Relaxed surfaces of MgCu4Sn (F-43m)

Miller indices refer to the conventional cell with roughly a = 7.0 Å. A slab's termination, or an adsorbate's site, needn't be the most stable one. Unless it was free, the lattice is the bulk crystal's, which may come from another functional.

A (221) slab (36 Cu, 9 Mg and 9 Sn atoms), relaxed in r2SCAN with the first 21 atoms held:
54
Lattice="4.9422 0 0 0 14.8266 0 0 0 25.0918" pbc="T T F"
Mg 2.471 12.356 10.655
Cu 2.471 7.82 10.942
Cu 2.471 0.41 10.952
Sn 2.471 3.295 11.237
Cu 1.231 9.888 11.527
Cu 3.711 9.888 11.527
Mg 0 1.647 11.82
Cu 0 4.529 12.116
Cu 0 11.939 12.107
Sn 0 7.413 12.402
Cu 1.24 14.006 12.692
Cu 3.702 14.006 12.692
Mg 2.471 5.766 12.984
Cu 2.471 1.231 13.272
Cu 2.471 8.647 13.281
Sn 2.471 11.532 13.567
Cu 1.231 3.298 13.857
Cu 3.711 3.298 13.857
Mg 0 9.884 14.149
Cu 0 5.349 14.437
Cu 0 12.766 14.446
Mg 0 0.045 7.383
Cu 0 3.101 7.582
Sn 0 5.764 7.798
Cu 1.252 12.431 8.194
Cu 3.69 12.431 8.194
Mg 2.471 4.135 8.308
Cu 2.471 14.486 8.512
Cu 2.471 7.039 8.568
Sn 2.471 9.914 8.881
Cu 1.24 1.677 9.16
Cu 3.702 1.677 9.16
Mg 0 8.217 9.447
Cu 0 10.994 9.71
Cu 0 3.706 9.867
Sn 0 14.003 10.19
Cu 1.242 5.789 10.353
Cu 3.7 5.789 10.353
Sn 0 0.813 14.655
Cu 1.237 7.434 15
Cu 3.705 7.434 15
Cu 2.471 2.027 15.54
Mg 2.471 13.887 15.51
Cu 2.471 9.446 15.696
Sn 2.471 5.171 16.107
Cu 1.214 11.461 16.163
Cu 3.729 11.461 16.163
Mg 0 3.331 16.445
Cu 0 6.197 16.734
Cu 0 13.641 16.692
Sn 0 9.028 16.946
Cu 1.22 0.89 17.259
Cu 3.722 0.89 17.259
Cu 2.471 3.012 17.652
